Relaxed structures: In0.5625Al0.4375As0.5P0.5/In0.9375Ga0.0625P on InP(110)

Each layer is strained to the substrate's lattice, and an alloy is one quasirandom cell.

A superlattice of the two layers (Al14As16Ga2In48P48), relaxed in r2SCAN:
128
Lattice="8.3226 0 0 0 11.77 0 0 0 32.7335" pbc="T T T"
As 6.236 10.174 0.864
P 2.086 4.448 1.008
P 6.231 4.444 1.006
In 4.161 5.948 1.049
In 8.315 5.913 0.958
In 0.049 11.694 1.012
In 4.125 11.711 0.973
P 2.102 10.179 1.114
In 2.108 3.029 3.14
In 6.227 2.981 3.078
As 0.113 7.481 3.053
In 6.172 8.831 3.118
Al 2.143 8.872 3.098
As 0.015 1.431 3.163
As 4.156 1.391 3.157
P 4.03 7.393 3.185
As 6.126 4.635 5.104
Al 4.076 6.026 5.148
As 2.094 10.319 5.137
Al 0.037 11.755 5.139
Al 4.121 0.024 5.189
P 2.209 4.51 5.244
In 0.084 5.957 5.165
As 6.228 10.437 5.224
As 0.128 1.548 7.032
P 4.035 1.517 7.044
P 4.143 7.5 7.037
In 6.183 2.943 7.106
Al 2.153 3.001 7.097
P 0.01 7.579 7.123
Al 2.091 8.83 7.137
Al 6.227 8.797 7.077
P 2.098 4.378 9.042
P 6.229 4.484 9.128
In 0.03 5.914 9.073
In 4.13 5.958 9.116
P 2.111 10.12 9.14
As 6.221 10.224 9.052
In 0.081 11.693 9.113
In 4.085 11.735 9.076
In 2.104 3.034 11.232
In 6.228 2.994 11.183
As 0.118 7.465 11.186
Al 2.143 8.86 11.167
As 0.016 1.43 11.265
As 4.152 1.4 11.266
P 4.025 7.383 11.27
In 6.172 8.825 11.267
As 6.125 4.642 13.217
Al 4.077 6.035 13.244
As 2.093 10.312 13.197
Al 0.034 11.746 13.234
Al 4.122 0.016 13.289
P 2.208 4.514 13.341
In 0.08 5.967 13.314
As 6.228 10.428 13.372
As 0.119 1.542 15.117
P 4.042 1.499 15.146
P 4.149 7.51 15.138
In 6.182 2.927 15.191
Al 2.153 2.983 15.181
Al 2.089 8.837 15.209
P 0.003 7.588 15.281
Al 6.226 8.837 15.266
P 2.091 4.343 17.126
P 2.091 10.201 17.143
P 6.238 4.424 17.239
In 0.02 5.878 17.202
In 4.146 5.89 17.159
P 6.226 10.228 17.191
In 0.015 11.698 17.202
In 4.14 11.724 17.194
P 4.166 1.417 19.282
P 8.317 1.407 19.285
In 2.079 2.906 19.262
In 6.244 2.905 19.283
P 0.004 7.316 19.298
P 4.157 7.315 19.27
In 2.082 8.782 19.262
In 6.24 8.783 19.309
P 2.079 4.409 21.342
P 2.081 10.262 21.33
P 6.242 4.375 21.358
In 4.18 5.871 21.362
In 8.303 5.871 21.38
In 4.18 11.7 21.362
In 8.303 11.701 21.37
P 6.241 10.175 21.461
P 0.002 1.436 23.418
P 4.159 1.436 23.41
In 2.081 2.909 23.402
In 6.241 2.898 23.422
P 4.262 7.41 23.409
P 8.221 7.416 23.415
In 2.081 8.787 23.406
Ga 6.24 8.787 23.415
P 6.24 10.178 25.369
P 2.081 4.409 25.459
P 6.241 4.383 25.483
In 4.178 5.877 25.46
In 8.306 5.875 25.452
P 2.081 10.256 25.483
In 4.178 11.697 25.456
In 8.305 11.696 25.463
P 4.17 1.406 27.538
P 8.313 1.406 27.546
In 2.081 2.898 27.534
In 6.241 2.891 27.544
P 0 7.329 27.532
In 6.24 8.789 27.524
P 4.161 7.323 27.553
In 2.082 8.79 27.563
P 2.079 4.403 29.609
P 6.244 4.366 29.614
In 4.179 5.858 29.635
In 8.306 5.861 29.6
P 2.08 10.271 29.639
In 4.179 11.71 29.629
In 8.303 11.713 29.641
P 6.241 10.187 29.675
P 8.227 7.407 31.624
Ga 6.24 8.755 31.592
P 0.012 1.444 31.702
P 4.149 1.457 31.675
In 2.079 2.933 31.684
In 6.243 2.913 31.704
P 4.256 7.403 31.674
In 2.081 8.783 31.703
